Relaxed surfaces of Ag7Sn (Fm-3m)

Miller indices refer to the conventional cell with roughly a = 8.4 Å. A slab's termination, or an adsorbate's site, needn't be the most stable one. Unless it was free, the lattice is the bulk crystal's, which may come from another functional.

A (111) slab with Sn8 beyond the crystal's formula (28 Ag and 12 Sn atoms), relaxed in r2SCAN+rVV10:
40
Lattice="5.841 0 0 0 10.117 0 0 0 23.9384" pbc="T T F"
Sn 1.456 0.875 6.091
Sn 1.472 5.917 7.019
Sn 4.41 5.901 6.995
Sn 2.973 8.611 7.15
Ag 4.367 0.846 7.158
Ag 2.824 3.171 7.249
Sn 5.773 3.189 7.231
Ag 0.087 8.646 7.192
Ag 1.496 7.595 9.549
Ag 4.395 7.598 9.54
Ag 0.012 0.038 9.572
Ag 2.914 0.007 9.586
Ag 1.423 2.538 9.632
Ag 4.367 2.544 9.645
Ag 0.004 5.073 9.58
Ag 2.932 5.07 9.557
Ag 1.451 9.257 11.932
Ag 0 1.686 11.969
Sn 2.921 1.686 11.969
Ag 1.461 4.242 11.986
Ag 4.39 4.233 12.006
Sn 0 6.745 11.969
Ag 2.921 6.745 11.969
Ag 4.38 9.247 11.953
Ag 1.474 0.829 14.293
Ag 4.418 0.834 14.306
Ag 5.829 3.334 14.366
Ag 2.927 3.365 14.353
Ag 1.446 5.891 14.398
Ag 4.345 5.894 14.389
Ag 2.909 8.419 14.382
Ag 5.837 8.416 14.358
Sn 0.068 0.183 16.708
Ag 3.017 0.201 16.689
Ag 5.754 4.844 16.746
Ag 1.474 2.526 16.781
Sn 2.868 4.878 16.788
Sn 1.431 7.589 16.943
Sn 4.369 7.572 16.92
Sn 4.385 2.497 17.848

A (111) slab with AgSn3 beyond the crystal's formula (15 Ag and 5 Sn atoms), relaxed in r2SCAN+rVV10:
20
Lattice="5.841 0 0 -2.9205 5.0585 0 0 0 23.9384" pbc="T T F"
Sn 4.381 0.843 7.027
Sn -0.013 3.38 7.034
Ag 1.462 0.845 7.224
Ag 2.919 3.37 7.224
Ag 5.804 0.021 9.582
Ag -1.468 2.548 9.597
Ag 1.403 2.562 9.575
Ag -0.02 5.056 9.597
Ag 0 1.686 11.969
Sn 2.921 1.686 11.969
Ag -1.46 4.215 11.969
Ag 1.46 4.215 11.969
Ag 1.468 0.824 14.341
Ag 2.941 3.375 14.341
Ag 4.438 0.81 14.363
Ag 0.037 3.351 14.356
Ag 2.922 0.002 16.714
Ag 4.379 2.527 16.714
Sn 1.46 2.529 16.911
Sn -2.908 5.051 16.904

A (111) slab with Sn4 beyond the crystal's formula (14 Ag and 6 Sn atoms), relaxed in r2SCAN+rVV10:
20
Lattice="5.841 0 0 -2.9205 5.0585 0 0 0 23.9384" pbc="T T F"
Sn 1.369 2.489 6.845
Sn -0.081 4.999 6.845
Ag 4.316 2.492 7.188
Ag 2.842 5.013 7.162
Ag 0.002 1.678 9.556
Sn 2.899 1.674 9.619
Ag -1.466 4.221 9.556
Ag 1.43 4.198 9.57
Ag 1.46 0.843 11.969
Ag 4.381 0.843 11.969
Ag 0 3.372 11.969
Ag 2.921 3.372 11.969
Sn 0.022 0.013 14.319
Ag 2.918 0.008 14.382
Ag -1.43 2.547 14.368
Ag 1.466 2.523 14.382
Ag 2.999 1.731 16.776
Ag 1.525 4.253 16.75
Sn 0.081 1.746 17.094
Sn -1.369 4.255 17.094

A (111) slab with Ag3Sn beyond the crystal's formula (17 Ag and 3 Sn atoms), relaxed in r2SCAN+rVV10:
20
Lattice="5.841 0 0 -2.9205 5.0585 0 0 0 23.9384" pbc="T T F"
Sn 0 3.372 6.99
Ag 1.462 0.844 7.254
Ag 4.379 0.844 7.254
Ag 2.921 3.37 7.254
Ag 0 0 9.61
Ag -1.436 2.543 9.582
Ag 1.436 2.543 9.582
Ag 0 5.031 9.582
Ag 0 1.686 11.969
Sn 2.921 1.686 11.969
Ag -1.46 4.215 11.969
Ag 1.46 4.215 11.969
Ag 0 3.372 14.329
Ag 1.436 0.829 14.356
Ag 4.405 0.829 14.356
Ag 2.921 3.4 14.356
Ag 2.921 0.002 16.684
Ag 1.462 2.528 16.684
Ag 4.379 2.528 16.684
Sn 0 0 16.948

A (111) slab with Ag2Sn2 beyond the crystal's formula (16 Ag and 4 Sn atoms), relaxed in r2SCAN+rVV10:
20
Lattice="5.841 0 0 -2.9205 5.0585 0 0 0 23.9384" pbc="T T F"
Sn 1.441 2.54 6.822
Ag 5.831 0.006 7.154
Ag -1.447 2.539 7.188
Ag -0.002 5.042 7.188
Ag -0.009 1.703 9.571
Sn 2.881 1.709 9.588
Ag -1.489 4.232 9.597
Ag 1.441 4.215 9.571
Ag 1.46 0.843 11.969
Ag 4.381 0.843 11.969
Ag 0 3.372 11.969
Ag 2.921 3.372 11.969
Ag 1.489 2.513 14.341
Ag -1.441 2.53 14.368
Sn -2.881 5.036 14.351
Ag 0.009 5.041 14.368
Ag 0.002 1.703 16.75
Ag 2.931 1.68 16.785
Ag 1.447 4.206 16.75
Sn -1.441 4.204 17.116

A (111) slab with Ag8 beyond the crystal's formula (36 Ag and 4 Sn atoms), relaxed in r2SCAN+rVV10:
40
Lattice="5.841 0 0 0 10.117 0 0 0 23.9384" pbc="T T F"
Sn 0 3.396 7.063
Ag 1.465 0.83 7.269
Ag 4.376 0.83 7.269
Ag 2.921 3.379 7.257
Ag 1.471 5.931 7.271
Ag 4.37 5.931 7.271
Ag 0 8.442 7.275
Ag 2.921 8.433 7.257
Ag 0 0.007 9.599
Ag 1.438 2.558 9.597
Ag 4.403 2.558 9.597
Ag 0 5.036 9.615
Ag 2.921 5.065 9.613
Ag 1.477 7.595 9.582
Ag 4.364 7.595 9.582
Ag 2.921 10.113 9.575
Ag 1.465 9.272 11.939
Ag 4.376 9.272 11.939
Ag 0 1.686 11.969
Sn 2.921 1.686 11.969
Ag 1.465 4.217 11.999
Ag 4.376 4.217 11.999
Sn 0 6.745 11.969
Ag 2.921 6.745 11.969
Ag 1.438 0.814 14.341
Ag 4.403 0.814 14.341
Ag 0 3.366 14.339
Ag 2.921 8.425 14.326
Ag 0 8.453 14.324
Ag 2.921 3.376 14.363
Ag 1.477 5.894 14.357
Ag 4.364 5.894 14.357
Ag 1.465 2.542 16.669
Ag 4.376 2.542 16.669
Ag 0 5.047 16.664
Ag 2.921 5.056 16.682
Ag 1.471 7.559 16.668
Ag 4.37 7.559 16.668
Ag 2.921 10.111 16.682
Sn 0 10.094 16.875

A (111) slab with Ag6Sn6 beyond the crystal's formula (13 Ag and 7 Sn atoms), relaxed in r2SCAN+rVV10:
20
Lattice="5.841 0 0 -2.9205 5.0585 0 0 0 23.9384" pbc="T T F"
Sn -0.032 3.354 6.062
Ag 1.445 0.834 7.2
Sn 4.367 0.835 7.178
Sn 2.907 3.365 7.178
Ag 0.009 0.005 9.629
Ag -1.434 2.544 9.594
Ag 1.435 2.543 9.564
Ag 0 5.03 9.564
Ag 0 1.686 11.969
Sn 2.921 1.686 11.969
Ag -1.46 4.215 11.969
Ag 1.46 4.215 11.969
Ag 1.434 0.828 14.345
Ag -0.009 3.367 14.309
Ag 4.406 0.829 14.374
Ag 2.921 3.401 14.374
Ag -1.445 2.538 16.738
Sn 2.934 0.007 16.76
Sn 1.474 2.538 16.76
Sn 0.032 0.018 17.877
